Relaxed surfaces of Ta3Sn (Pm-3n)

Miller indices refer to the conventional cell with roughly a = 5.3 Å. A slab's termination, or an adsorbate's site, needn't be the most stable one. Unless it was free, the lattice is the bulk crystal's, which may come from another functional.

A (211) slab with Sn12 beyond the crystal's formula (Sn20Ta24), relaxed in r2SCAN+rVV10:
44
Lattice="7.462 0 0 0 9.1391 0 0 0 25.6705" pbc="T T F"
Sn 5.476 3.574 7.113
Sn 1.986 8.144 7.113
Sn 3.47 1.549 7.474
Sn 3.992 6.119 7.474
Sn 6.723 0.763 7.923
Sn 0.739 5.333 7.923
Ta 2.764 3.847 9.149
Ta 4.698 8.417 9.149
Ta 1.879 0.601 9.64
Ta 5.583 5.171 9.64
Sn 0.063 2.953 9.713
Sn 7.399 7.523 9.713
Ta 4.629 2.295 10.154
Ta 2.834 6.865 10.154
Ta 6.498 0.727 11.242
Ta 0.964 5.296 11.242
Ta 1.954 2.271 11.727
Ta 5.508 6.84 11.727
Sn 3.716 4.557 11.812
Sn 3.746 9.126 11.812
Ta 6.505 3.836 12.277
Ta 0.957 8.406 12.277
Ta 4.688 2.256 13.393
Ta 2.774 6.826 13.393
Sn 0.015 1.536 13.858
Ta 1.777 3.822 13.943
Sn 7.447 6.105 13.858
Ta 5.685 8.392 13.943
Ta 2.767 0.796 14.428
Ta 4.695 5.366 14.428
Ta 6.565 3.797 15.516
Ta 0.897 8.367 15.516
Ta 5.61 0.922 16.031
Sn 3.668 3.14 15.957
Ta 1.852 5.492 16.031
Sn 3.794 7.709 15.957
Ta 0.967 2.246 16.522
Ta 6.495 6.815 16.522
Sn 2.992 0.76 17.747
Sn 4.47 5.329 17.747
Sn 0.261 4.544 18.196
Sn 7.201 9.113 18.196
Sn 5.717 2.519 18.557
Sn 1.745 7.088 18.557

A (211) slab with Sn11Ta beyond the crystal's formula (Sn18Ta22), relaxed in r2SCAN+rVV10:
40
Lattice="7.462 0 0 0 9.1391 0 0 0 24.5935" pbc="T T F"
Sn 1.185 2.578 7.398
Sn 6.277 7.147 7.398
Sn 3.868 1.374 7.861
Sn 5.699 3.561 7.883
Sn 3.594 5.944 7.861
Sn 1.763 8.131 7.883
Ta 6.726 0.753 8.645
Ta 0.737 5.323 8.645
Ta 2.738 3.829 9.649
Ta 4.724 8.398 9.649
Ta 1.877 0.739 10.119
Ta 5.585 5.309 10.119
Sn 7.46 3.001 10.318
Sn 0.002 7.571 10.318
Ta 4.632 2.289 10.68
Ta 2.83 6.858 10.68
Ta 6.497 0.702 11.69
Ta 0.965 5.271 11.69
Sn 3.731 0 12.297
Ta 1.956 2.285 12.297
Sn 3.731 4.57 12.297
Ta 5.506 6.854 12.297
Ta 6.497 3.868 12.904
Ta 0.965 8.437 12.904
Ta 4.632 2.281 13.913
Ta 2.83 6.85 13.913
Sn 7.46 1.568 14.275
Sn 0.002 6.138 14.275
Ta 1.877 3.83 14.474
Ta 5.585 8.4 14.474
Ta 2.738 0.741 14.945
Ta 4.724 5.31 14.945
Ta 6.726 3.817 15.949
Ta 0.737 8.386 15.949
Sn 5.699 1.008 16.71
Sn 3.868 3.196 16.733
Sn 1.763 5.578 16.71
Sn 3.594 7.765 16.733
Sn 1.185 1.992 17.196
Sn 6.277 6.562 17.196

A (211) slab with Sn8 beyond the crystal's formula (Sn16Ta24), relaxed in r2SCAN+rVV10:
40
Lattice="7.462 0 0 0 9.1391 0 0 0 24.5935" pbc="T T F"
Sn 1.25 2.416 7.41
Sn 6.48 7.255 7.508
Sn 5.638 3.524 7.819
Sn 3.829 1.245 7.932
Sn 3.53 6.15 7.946
Ta 1.718 8.304 8.037
Ta 0.84 5.364 8.628
Ta 6.717 0.762 8.678
Ta 2.769 3.826 9.63
Ta 4.714 8.364 9.661
Ta 5.579 5.297 10.039
Ta 1.872 0.716 10.128
Sn 0.011 3.023 10.306
Sn 0.025 7.576 10.305
Ta 4.644 2.288 10.668
Ta 2.788 6.873 10.689
Ta 6.49 0.705 11.709
Ta 0.976 5.264 11.709
Sn 3.731 0 12.297
Ta 1.946 2.305 12.339
Sn 3.731 4.57 12.297
Ta 5.516 6.834 12.255
Ta 6.486 3.875 12.885
Ta 0.972 8.434 12.885
Ta 4.674 2.266 13.904
Ta 2.818 6.851 13.926
Sn 7.437 1.563 14.289
Sn 7.451 6.116 14.288
Ta 5.59 8.423 14.466
Ta 1.883 3.842 14.555
Ta 2.748 0.775 14.932
Ta 4.693 5.313 14.964
Ta 0.745 8.377 15.915
Ta 6.622 3.775 15.966
Ta 5.744 0.835 16.557
Sn 3.932 2.989 16.647
Sn 3.633 7.894 16.661
Sn 1.824 5.616 16.774
Sn 0.982 1.884 17.086
Sn 6.212 6.723 17.183
